Relaxed point defects in CdZnBe2Te4 (I-4)

Each is one defect in a periodic cell, named by the atoms that it adds and removes. Nearby atoms may have rearranged, and its site needn't be the most stable one. Unless it was free, the lattice is the bulk crystal's, which may come from another functional.

Te in place of one Zn atom (Be24Cd12Te49Zn11, charge +2), relaxed in r2SCAN:
96
Lattice="-9.0455 -9.0455 -5.894 9.0455 -9.0455 -5.894 6.0304 -6.0304 11.7881" pbc="T T T"
Te 0.009 -15.081 -8.844
Te 1.44 -19.381 -7.421
Te -4.61 -13.329 -7.422
Te 1.648 -13.163 -7.258
Be 6.035 -12.072 -5.905
Cd -3.005 -9.032 -5.874
Cd 3.1 -15.16 -5.813
Cd -3.092 -14.99 -5.797
Be -0.035 -11.996 -5.835
Te -7.129 -7.674 -4.535
Te 4.756 -19.523 -4.369
Te 1.276 -16.661 -4.356
Te 4.766 -13.488 -4.352
Te -4.724 -10.637 -4.367
Te 7.306 -10.639 -4.363
Te -1.267 -7.462 -4.364
Te 4.741 -7.459 -4.368
Te -1.266 -13.488 -4.348
Te 1.294 -10.589 -4.344
Zn 3.033 -18.099 -2.952
Be 5.945 -9.111 -3.015
Zn -2.991 -6.031 -2.952
Be 0.003 -15.078 -2.934
Be 6.049 -15.071 -2.948
Zn -3 -12.058 -2.906
Zn 3.001 -12.077 -2.948
Zn 9.053 -12.075 -2.947
Be -5.958 -9.128 -2.88
Be -0.004 -9.021 -2.927
Zn 2.997 -6.027 -2.948
Te 4.446 -22.368 -1.544
Te -1.575 -16.341 -1.526
Te 4.444 -16.335 -1.545
Te 1.572 -13.796 -1.526
Te 7.617 -13.796 -1.532
Te -1.566 -10.313 -1.519
Te 4.437 -10.339 -1.52
Te -4.426 -7.773 -1.539
Te 1.578 -7.753 -1.52
Te -1.572 -4.294 -1.532
Te 7.4 -7.935 -1.36
Cd 6.125 -18.009 -0.095
Be -3.018 -15.067 0.005
Be 3.018 -15.063 0.005
Be 9.063 -15.059 -0.005
Cd -6.02 -12.057 0.006
Cd 0.002 -12.054 0.005
Cd 6.039 -12.072 -0.009
Be 9.09 -9.103 0.049
Be -2.999 -9.044 0.012
Be 3.006 -9.036 0.004
Cd -0.003 -6.024 0.01
Be 3.003 -3.009 0.014
Te 4.134 -19.456 1.364
Te 1.711 -16.494 1.522
Te 7.777 -16.481 1.534
Te -1.744 -13.623 1.531
Te 4.303 -13.63 1.525
Te 10.331 -13.622 1.525
Te 1.739 -10.485 1.526
Te 7.758 -10.499 1.54
Te -1.73 -7.604 1.534
Te 1.738 -4.45 1.532
Te 4.28 -7.612 1.551
Be 9.139 -18.013 2.878
Zn 12.069 -15.054 2.914
Be 9.046 -12.074 2.947
Be -3.013 -12.048 2.937
Be 3.037 -12.043 2.936
Zn 0.018 -9.032 2.932
Be 2.945 -17.999 3.015
Zn 6.023 -15.054 2.96
Zn -0.026 -15.049 2.958
Zn 6.041 -9.034 2.959
Be 3.006 -6.022 2.961
Te -1.416 -10.787 4.344
Te 4.592 -16.795 4.377
Te 10.653 -16.783 4.366
Te 1.467 -13.343 4.355
Te 7.47 -13.331 4.365
Te 4.6 -10.774 4.365
Te 10.607 -10.765 4.353
Te 1.439 -7.305 4.371
Te 4.589 -4.745 4.368
Be 12.006 -12.095 5.844
Be 0.067 -12.011 5.844
Cd 9.047 -15.066 5.886
Be 6.033 -12.051 5.894
Cd 3.027 -9.034 5.888
Cd 9.031 -9.042 5.893
Te 1.3 -10.619 7.423
Te 7.308 -10.618 7.421
Te 4.755 -7.465 7.426
Be 6.025 -9.051 8.833
Te 7.612 -7.776 10.246
Cd 5.948 -6.103 11.701

One Zn vacancy (Be24Cd12Te48Zn11, charge -2), relaxed in r2SCAN:
95
Lattice="-9.0455 -9.0455 -5.894 9.0455 -9.0455 -5.894 6.0304 -6.0304 11.7881" pbc="T T T"
Cd 0.072 -18.007 -11.684
Te 1.736 -16.442 -10.164
Te 1.362 -13.335 -7.524
Te 1.449 -19.359 -7.433
Te -4.581 -13.339 -7.417
Cd -2.934 -15.152 -6.004
Cd 2.928 -14.994 -5.997
Be -6.022 -12.064 -5.901
Be 0.064 -12.069 -5.947
Be 6.032 -12.048 -5.88
Cd 3.025 -9.04 -5.869
Te 4.731 -19.528 -4.362
Te 1.263 -16.644 -4.411
Te -1.27 -13.512 -4.414
Te 4.734 -13.516 -4.386
Te -4.736 -10.629 -4.373
Te 1.271 -10.613 -4.361
Te 7.31 -10.608 -4.367
Te -1.294 -7.468 -4.366
Te 4.756 -7.469 -4.352
Zn 2.979 -18.065 -2.956
Be -0.007 -15.08 -2.983
Zn -3.005 -12.087 -2.987
Zn 3.009 -12.064 -2.961
Zn 9.048 -12.034 -2.951
Be -6.036 -9.009 -3.014
Be 6.007 -15.077 -2.943
Be -0.005 -9.045 -2.947
Be 6.059 -9.036 -2.879
Zn -3.037 -6.023 -2.946
Zn 3.035 -6.024 -2.939
Te 7.68 -7.765 -1.633
Te 4.46 -22.366 -1.484
Te -1.58 -16.35 -1.535
Te 4.459 -16.375 -1.51
Te 1.565 -13.803 -1.547
Te 7.605 -13.793 -1.541
Te -1.592 -10.326 -1.533
Te 4.431 -10.337 -1.527
Te -4.469 -7.758 -1.52
Te 1.568 -7.762 -1.526
Te -1.577 -4.292 -1.527
Be 8.973 -9.034 -0.052
Be 3.006 -15.078 -0.01
Be 9.035 -15.08 0.003
Cd -0.004 -12.064 -0.006
Cd 6.026 -12.057 -0.007
Cd 12.046 -12.047 -0.011
Be -3.035 -9.039 0.001
Be 3.011 -9.045 0.006
Cd -0.008 -6.03 0.01
Be 3.021 -21.029 0.052
Cd 5.943 -18.17 0.104
Te 1.711 -16.499 1.52
Te 7.761 -16.53 1.513
Te -1.75 -13.623 1.538
Te 4.291 -13.642 1.527
Te 10.329 -13.638 1.53
Te 1.724 -10.481 1.537
Te 7.758 -10.491 1.53
Te -1.741 -7.613 1.54
Te 4.308 -7.589 1.506
Te 1.736 -4.454 1.532
Te 4.292 -19.738 1.63
Be 3.017 -18.121 2.876
Zn 6.035 -15.096 2.936
Be 3.01 -12.069 2.946
Be 9.033 -12.061 2.948
Zn 6.023 -9.04 2.936
Be 3.019 -6.04 2.942
Be 9.01 -18.088 3.019
Zn -0.013 -15.076 2.957
Zn 12.082 -15.054 2.978
Be -3.031 -12.047 2.975
Zn -0.026 -9.074 2.984
Te 4.587 -16.821 4.341
Te 10.633 -16.789 4.374
Te 7.467 -13.353 4.371
Te 1.442 -13.339 4.363
Te -1.456 -10.794 4.414
Te 4.581 -10.777 4.369
Te 10.61 -10.781 4.352
Te 1.442 -7.319 4.368
Te 4.585 -4.746 4.366
Cd 3.019 -15.088 5.873
Be -0.011 -12.126 5.946
Be 6.027 -12.062 5.896
Cd 3.003 -9.058 5.917
Cd 9.045 -9.049 5.887
Be 6.027 -6.026 5.895
Te 1.267 -10.607 7.438
Te 7.308 -10.621 7.43
Te 4.748 -7.467 7.424
Be 6.036 -9.035 8.852
Te 7.589 -7.751 10.283

One Cd vacancy (Be24Cd11Te48Zn12, charge -2), relaxed in r2SCAN:
95
Lattice="-9.0455 -9.0455 -5.894 9.0455 -9.0455 -5.894 6.0304 -6.0304 11.7881" pbc="T T T"
Te 1.626 -16.663 -10.421
Zn 0.083 -15.172 -8.948
Te 1.433 -13.357 -7.451
Te 1.429 -19.36 -7.449
Te -4.61 -13.327 -7.43
Be -0.003 -18.086 -5.92
Cd 3.027 -15.059 -5.903
Be 0.006 -12.075 -5.912
Be 6.079 -11.992 -5.843
Te 7.417 -10.472 -4.525
Te 4.748 -19.545 -4.366
Te 1.278 -16.645 -4.377
Te -1.289 -13.507 -4.378
Te 4.764 -13.487 -4.368
Te -4.773 -10.619 -4.378
Te 1.283 -10.626 -4.376
Te -1.289 -7.467 -4.367
Te 4.77 -7.473 -4.38
Zn 3.01 -18.109 -2.963
Be -0.005 -15.079 -2.953
Zn -3.04 -12.057 -2.977
Zn 8.953 -11.961 -3.043
Be 6.088 -9.11 -3.021
Be -6.091 -8.977 -3.017
Be -0.003 -9.047 -2.953
Zn 3.039 -6.035 -2.975
Be 6.023 -15.068 -2.938
Zn 3.024 -12.066 -2.947
Zn -3.021 -6.012 -2.925
Te 7.62 -13.782 -1.55
Te 7.61 -7.772 -1.557
Te -1.574 -16.354 -1.523
Te 4.444 -16.363 -1.523
Te 1.566 -13.795 -1.525
Te -1.583 -10.332 -1.536
Te 4.464 -10.321 -1.545
Te -4.469 -7.768 -1.544
Te 1.573 -7.761 -1.535
Te -1.576 -4.278 -1.524
Te 4.607 -22.49 -1.377
Be 3.083 -21.156 -0.058
Cd 6.03 -6.035 -0.053
Be 2.947 -2.968 -0.059
Cd 6.027 -18.116 0.005
Be 2.997 -15.088 0.015
Be 9.051 -15.059 0.001
Cd -0.03 -12.076 0.025
Cd 6.031 -12.064 -0.019
Cd 12.035 -12.043 -0.018
Be 3.017 -9.05 -0.012
Be -3.034 -9.045 -0.005
Cd 0 -6.007 0.001
Te 4.299 -19.69 1.532
Te 7.764 -16.512 1.524
Te 4.291 -13.632 1.53
Te 10.344 -13.641 1.543
Te 1.729 -10.482 1.527
Te 7.762 -10.481 1.521
Te -1.741 -7.604 1.526
Te 4.292 -7.595 1.518
Te 1.724 -4.429 1.533
Te 1.709 -16.51 1.553
Te -1.752 -13.644 1.552
Be 3.012 -18.108 2.93
Be 9.056 -12.057 2.937
Zn 6.027 -9.036 2.944
Be 2.999 -6.012 2.936
Be 9.061 -18.086 2.959
Zn -0.106 -15.164 3.048
Zn 6.029 -15.074 2.954
Zn 12.165 -14.981 3.036
Be -3.084 -12.11 3.012
Be 2.996 -12.069 2.961
Zn -0.015 -9.051 2.965
Te 4.583 -16.813 4.364
Te 10.649 -16.801 4.351
Te 1.412 -13.347 4.358
Te 7.473 -13.334 4.368
Te -1.441 -10.795 4.37
Te 4.58 -10.773 4.372
Te 10.635 -10.796 4.363
Te 1.445 -7.312 4.368
Te 4.585 -4.747 4.362
Cd 2.988 -15.072 5.889
Cd 9.075 -15.083 5.884
Be -0.05 -12.122 5.95
Be 6.034 -12.049 5.905
Cd 9.06 -9.062 5.894
Cd 3.013 -9.038 5.94
Be 6.023 -6.027 5.91
Te 1.264 -10.635 7.424
Te 7.31 -10.61 7.437
Te 4.76 -7.463 7.441
Be 6.095 -8.99 8.908
Te 7.452 -7.659 10.415
